Relaxed crystal structures

CdSnAs2 (I-42d), no spin, relaxed in r2SCAN+rVV10:
{"group": "I-42d", "cell": {"a": 6.114, "c": 11.969}, "sites": [["Cd", "4a", 0, 0, 0], ["Sn", "4b", 0, 0, 0.5], ["As", "8d", 0.254, 0.25, 0.125]]}

TlAlAs2 (P-4m2), relaxed in r2SCAN+rVV10:
{"group": "P-4m2", "cell": {"a": 4.184, "c": 5.954}, "sites": [["Al", "1a", 0, 0, 0], ["Tl", "1c", 0.5, 0.5, 0.5], ["As", "2g", 0, 0.5, 0.2216]]}

KTaAs2 (P-4m2), relaxed in r2SCAN+rVV10:
{"group": "P-4m2", "cell": {"a": 4.039, "c": 7.814}, "sites": [["Ta", "1a", 0, 0, 0], ["K", "1c", 0.5, 0.5, 0.5], ["As", "2g", 0, 0.5, 0.1807]]}

KTaAs2 (I-4m2), no spin, relaxed in r2SCAN+rVV10:
{"group": "I-4m2", "cell": {"a": 3.909, "c": 14.352}, "sites": [["Ta", "2a", 0, 0, 0], ["K", "2d", 0, 0.5, 0.75], ["As", "4f", 0, 0.5, 0.1048]]}

CuSbAs2 (P-4m2), relaxed in r2SCAN+rVV10:
{"group": "P-4m2", "cell": {"a": 4.109, "c": 5.649}, "sites": [["Sb", "1a", 0, 0, 0], ["Cu", "1c", 0.5, 0.5, 0.5], ["As", "2g", 0, 0.5, 0.3]]}

CdSnAs2 (P-4m2), relaxed in r2SCAN+rVV10:
{"group": "P-4m2", "cell": {"a": 4.254, "c": 6.174}, "sites": [["Sn", "1a", 0, 0, 0], ["Cd", "1c", 0.5, 0.5, 0.5], ["As", "2g", 0, 0.5, 0.2518]]}

BeSnAs2 (P-4m2), relaxed in r2SCAN:
{"group": "P-4m2", "cell": {"a": 4.007, "c": 5.583}, "sites": [["Sn", "1a", 0, 0, 0], ["Be", "1c", 0.5, 0.5, 0.5], ["As", "2g", 0, 0.5, 0.2974]]}

HgInAs2 (P-4m2), relaxed in r2SCAN+rVV10:
{"group": "P-4m2", "cell": {"a": 4.176, "c": 6.363}, "sites": [["In", "1a", 0, 0, 0], ["Hg", "1c", 0.5, 0.5, 0.5], ["As", "2g", 0, 0.5, 0.2487]]}
